Relaxed structures from a DFT study of TiCl4 adsorbed on Ge(100)-(2×1), with one Cl on each dimer atom

They can include metastable forms and reference structures, such as a clean host or a free molecule. Learned potentials proposed many of the starting structures, and made any amorphous part.

A slab (Cl12Ge56H16Ti), relaxed in r2SCAN+rVV10 with the first 32 atoms held:
85
Lattice="11.3135 0 0 0 11.3135 0 0 0 32" pbc="T T F"
H 3.676 0.848 5.005
H 9.331 0.846 5
H 4.809 1.98 5.005
H 10.467 1.982 5
H 0.846 3.675 5
H 6.505 3.676 5.005
H 1.982 4.811 5
H 7.637 4.809 5.005
H 3.675 6.503 5
H 9.333 6.505 5.005
H 4.811 7.639 5
H 10.465 7.637 5.005
H 0.848 9.333 5.005
H 6.503 9.331 5
H 1.98 10.465 5.005
H 7.639 10.467 5
Ge 2.828 0 5.937
Ge 8.485 0 5.937
Ge 0 2.828 5.937
Ge 5.657 2.828 5.937
Ge 2.828 5.657 5.937
Ge 8.485 5.657 5.937
Ge 0 8.485 5.937
Ge 5.657 8.485 5.937
Ge 1.414 1.414 7.351
Ge 7.071 1.414 7.351
Ge 4.243 4.243 7.351
Ge 9.899 4.243 7.351
Ge 1.414 7.071 7.351
Ge 7.071 7.071 7.351
Ge 4.243 9.899 7.351
Ge 9.899 9.899 7.351
Ge 11.293 0.02 8.757
Ge 2.809 2.848 8.757
Ge 8.503 2.811 8.758
Ge 0.019 5.637 8.757
Ge 5.638 5.676 8.759
Ge 2.849 8.465 8.757
Ge 8.465 8.504 8.758
Ge 5.677 11.294 8.757
Ge 4.246 1.416 10.092
Ge 7.071 4.243 10.098
Ge 9.897 7.068 10.092
Ge 1.415 9.899 10.091
Ge 9.898 1.416 10.242
Ge 1.414 4.244 10.243
Ge 4.243 7.071 10.244
Ge 7.069 9.899 10.243
Ge 2.831 0.001 11.46
Ge 5.656 2.828 11.473
Ge 8.485 5.657 11.473
Ge 0 8.482 11.46
Ge 8.482 0.002 11.696
Ge 11.312 2.831 11.696
Ge 2.828 5.658 11.699
Ge 5.656 8.485 11.699
Ge 1.48 1.353 12.997
Ge 7.008 1.476 13.017
Ge 4.303 4.18 13.015
Ge 9.837 4.306 13.017
Ge 7.133 7.01 13.015
Ge 1.348 7.137 13.008
Ge 9.961 9.833 12.997
Ge 4.177 9.965 13.008
Ge 0.517 10.796 14.242
Ge 5.13 0.522 14.267
Ge 3.346 2.305 14.265
Ge 7.963 3.351 14.271
Ge 6.178 5.135 14.267
Ge 10.791 6.183 14.267
Ge 9.009 7.968 14.265
Ge 2.303 9.01 14.262
Cl 11.239 0.074 16.227
Cl 5.637 0 16.291
Cl 2.813 2.813 16.285
Cl 8.478 2.836 16.295
Cl 0 5.677 16.292
Cl 5.658 5.655 16.288
Cl 2.843 8.471 16.271
Cl 8.502 8.501 16.286
Cl 0.129 8.665 18.847
Cl 2.646 11.19 18.847
Cl 10.577 0.731 19.587
Ti 0.8 10.513 19.773
Cl 1.167 10.147 21.882

A slab (Cl12Ge56H16Ti), relaxed in r2SCAN+rVV10 with the first 32 atoms held:
85
Lattice="11.3135 0 0 0 11.3135 0 0 0 32" pbc="T T F"
H 3.676 0.848 5.005
H 9.331 0.846 5
H 4.809 1.98 5.005
H 10.467 1.982 5
H 0.846 3.675 5
H 6.505 3.676 5.005
H 1.982 4.811 5
H 7.637 4.809 5.005
H 3.675 6.503 5
H 9.333 6.505 5.005
H 4.811 7.639 5
H 10.465 7.637 5.005
H 0.848 9.333 5.005
H 6.503 9.331 5
H 1.98 10.465 5.005
H 7.639 10.467 5
Ge 2.828 0 5.937
Ge 8.485 0 5.937
Ge 0 2.828 5.937
Ge 5.657 2.828 5.937
Ge 2.828 5.657 5.937
Ge 8.485 5.657 5.937
Ge 0 8.485 5.937
Ge 5.657 8.485 5.937
Ge 1.414 1.414 7.351
Ge 7.071 1.414 7.351
Ge 4.243 4.243 7.351
Ge 9.899 4.243 7.351
Ge 1.414 7.071 7.351
Ge 7.071 7.071 7.351
Ge 4.243 9.899 7.351
Ge 9.899 9.899 7.351
Ge 11.294 0.019 8.758
Ge 2.809 2.848 8.758
Ge 8.504 2.808 8.757
Ge 0.02 5.637 8.756
Ge 5.638 5.676 8.758
Ge 2.847 8.466 8.757
Ge 8.466 8.505 8.758
Ge 5.676 11.294 8.757
Ge 4.242 1.413 10.094
Ge 7.072 4.242 10.093
Ge 9.902 7.071 10.091
Ge 1.414 9.898 10.094
Ge 9.898 1.414 10.243
Ge 1.412 4.242 10.242
Ge 4.242 7.072 10.242
Ge 7.071 9.902 10.243
Ge 5.657 2.827 11.466
Ge 8.491 5.655 11.463
Ge -0.001 8.485 11.469
Ge 2.83 11.31 11.468
Ge 8.484 0.001 11.701
Ge 11.311 2.828 11.697
Ge 2.825 5.659 11.694
Ge 5.655 8.489 11.694
Ge 1.475 1.348 13.004
Ge 7.006 1.479 13.015
Ge 4.3 4.179 13
Ge 9.835 4.306 13.014
Ge 7.139 7.011 12.994
Ge 1.35 7.135 13.011
Ge 9.961 9.835 13.012
Ge 4.18 9.962 13.015
Ge 6.175 5.143 14.239
Ge 5.13 0.527 14.268
Ge 3.344 2.308 14.255
Ge 7.955 3.358 14.267
Ge 10.792 6.179 14.267
Ge 9.005 7.96 14.265
Ge 2.305 9.005 14.268
Ge 0.522 10.791 14.264
Cl 5.649 5.734 16.241
Cl 5.64 0.018 16.294
Cl 11.31 0.006 16.281
Cl 2.804 2.846 16.265
Cl 8.454 2.86 16.299
Cl 0.007 5.662 16.287
Cl 2.819 8.475 16.288
Cl 8.474 8.477 16.284
Cl 2.974 5.476 18.779
Cl 5.494 2.956 18.864
Cl 6.293 6.31 19.744
Ti 4.76 4.771 19.806
Cl 4.262 4.344 21.876

A slab (Cl12Ge56H16Ti), relaxed in r2SCAN+rVV10 with the first 32 atoms held:
85
Lattice="11.3135 0 0 0 11.3135 0 0 0 32" pbc="T T F"
H 3.676 0.848 5.005
H 9.331 0.846 5
H 4.809 1.98 5.005
H 10.467 1.982 5
H 0.846 3.675 5
H 6.505 3.676 5.005
H 1.982 4.811 5
H 7.637 4.809 5.005
H 3.675 6.503 5
H 9.333 6.505 5.005
H 4.811 7.639 5
H 10.465 7.637 5.005
H 0.848 9.333 5.005
H 6.503 9.331 5
H 1.98 10.465 5.005
H 7.639 10.467 5
Ge 2.828 0 5.937
Ge 8.485 0 5.937
Ge 0 2.828 5.937
Ge 5.657 2.828 5.937
Ge 2.828 5.657 5.937
Ge 8.485 5.657 5.937
Ge 0 8.485 5.937
Ge 5.657 8.485 5.937
Ge 1.414 1.414 7.351
Ge 7.071 1.414 7.351
Ge 4.243 4.243 7.351
Ge 9.899 4.243 7.351
Ge 1.414 7.071 7.351
Ge 7.071 7.071 7.351
Ge 4.243 9.899 7.351
Ge 9.899 9.899 7.351
Ge 11.294 0.019 8.758
Ge 2.809 2.848 8.757
Ge 8.505 2.809 8.758
Ge 0.019 5.638 8.756
Ge 5.638 5.676 8.758
Ge 2.847 8.467 8.758
Ge 8.465 8.505 8.757
Ge 5.676 11.294 8.756
Ge 4.242 1.413 10.091
Ge 7.072 4.242 10.094
Ge 9.9 7.071 10.091
Ge 1.413 9.901 10.096
Ge 9.899 1.414 10.244
Ge 1.413 4.243 10.241
Ge 4.242 7.072 10.242
Ge 7.071 9.901 10.241
Ge 2.828 0.003 11.468
Ge 5.657 2.825 11.465
Ge 8.489 5.656 11.466
Ge 11.311 8.485 11.468
Ge 8.484 -0.001 11.698
Ge 0.001 2.83 11.698
Ge 2.826 5.657 11.694
Ge 5.656 8.488 11.694
Ge 1.478 1.355 13.012
Ge 7.007 1.475 13.012
Ge 4.302 4.176 13
Ge 9.839 4.307 13.012
Ge 7.137 7.012 13.001
Ge 1.35 7.134 13.008
Ge 9.959 9.835 13.011
Ge 4.179 9.964 13.008
Ge 6.18 5.134 14.239
Ge 5.133 0.522 14.267
Ge 3.352 2.31 14.268
Ge 7.962 3.352 14.259
Ge 10.793 6.181 14.268
Ge 9.005 7.961 14.267
Ge 2.303 9.01 14.257
Ge 0.52 10.793 14.26
Cl 0 -0.001 16.281
Cl 2.844 2.851 16.286
Cl 8.46 2.852 16.291
Cl 0.012 5.666 16.287
Cl 5.656 5.655 16.259
Cl 2.82 8.491 16.277
Cl 8.465 8.471 16.286
Cl 5.648 11.303 16.287
Cl 2.976 5.877 18.817
Cl 5.487 8.392 18.782
Ti 4.741 6.64 19.832
Cl 6.279 5.106 19.872
Cl 4.218 7.192 21.865

A slab (Cl12Ge56H16Ti), relaxed in r2SCAN+rVV10 with the first 32 atoms held:
85
Lattice="11.3135 0 0 0 11.3135 0 0 0 32" pbc="T T F"
H 3.676 0.848 5.005
H 9.331 0.846 5
H 4.809 1.98 5.005
H 10.467 1.982 5
H 0.846 3.675 5
H 6.505 3.676 5.005
H 1.982 4.811 5
H 7.637 4.809 5.005
H 3.675 6.503 5
H 9.333 6.505 5.005
H 4.811 7.639 5
H 10.465 7.637 5.005
H 0.848 9.333 5.005
H 6.503 9.331 5
H 1.98 10.465 5.005
H 7.639 10.467 5
Ge 2.828 0 5.937
Ge 8.485 0 5.937
Ge 0 2.828 5.937
Ge 5.657 2.828 5.937
Ge 2.828 5.657 5.937
Ge 8.485 5.657 5.937
Ge 0 8.485 5.937
Ge 5.657 8.485 5.937
Ge 1.414 1.414 7.351
Ge 7.071 1.414 7.351
Ge 4.243 4.243 7.351
Ge 9.899 4.243 7.351
Ge 1.414 7.071 7.351
Ge 7.071 7.071 7.351
Ge 4.243 9.899 7.351
Ge 9.899 9.899 7.351
Ge 11.294 0.019 8.759
Ge 2.808 2.848 8.757
Ge 8.505 2.808 8.756
Ge 0.02 5.638 8.756
Ge 5.637 5.677 8.758
Ge 2.846 8.467 8.758
Ge 8.466 8.505 8.758
Ge 5.676 11.294 8.756
Ge 4.241 1.411 10.091
Ge 7.071 4.242 10.09
Ge 9.903 7.073 10.091
Ge 1.414 9.899 10.098
Ge 9.899 1.414 10.243
Ge 1.412 4.243 10.242
Ge 4.241 7.073 10.242
Ge 7.071 9.902 10.242
Ge 2.829 0 11.472
Ge 5.657 2.825 11.46
Ge 8.489 5.657 11.46
Ge 0 8.485 11.472
Ge 8.485 0.001 11.699
Ge 11.312 2.829 11.698
Ge 2.825 5.659 11.694
Ge 5.654 8.489 11.694
Ge 1.476 1.353 13.013
Ge 7.005 1.48 13.008
Ge 4.303 4.176 12.994
Ge 9.834 4.308 13.008
Ge 7.138 7.01 12.993
Ge 1.351 7.133 13.016
Ge 9.96 9.837 13.013
Ge 4.18 9.963 13.016
Ge 6.173 5.141 14.237
Ge 5.134 0.527 14.267
Ge 3.351 2.312 14.262
Ge 7.958 3.355 14.261
Ge 10.786 6.18 14.267
Ge 9.002 7.962 14.262
Ge 2.306 9.008 14.27
Ge 0.522 10.792 14.265
Cl 5.58 5.737 16.22
Cl 0.001 0 16.286
Cl 5.655 0.022 16.291
Cl 2.843 2.846 16.282
Cl 8.492 2.821 16.274
Cl 11.291 5.659 16.292
Cl 2.821 8.493 16.294
Cl 8.468 8.47 16.283
Cl 5.75 3.04 18.845
Cl 8.286 5.546 18.857
Cl 4.906 6.429 19.568
Ti 6.428 4.885 19.771
Cl 6.774 4.523 21.884
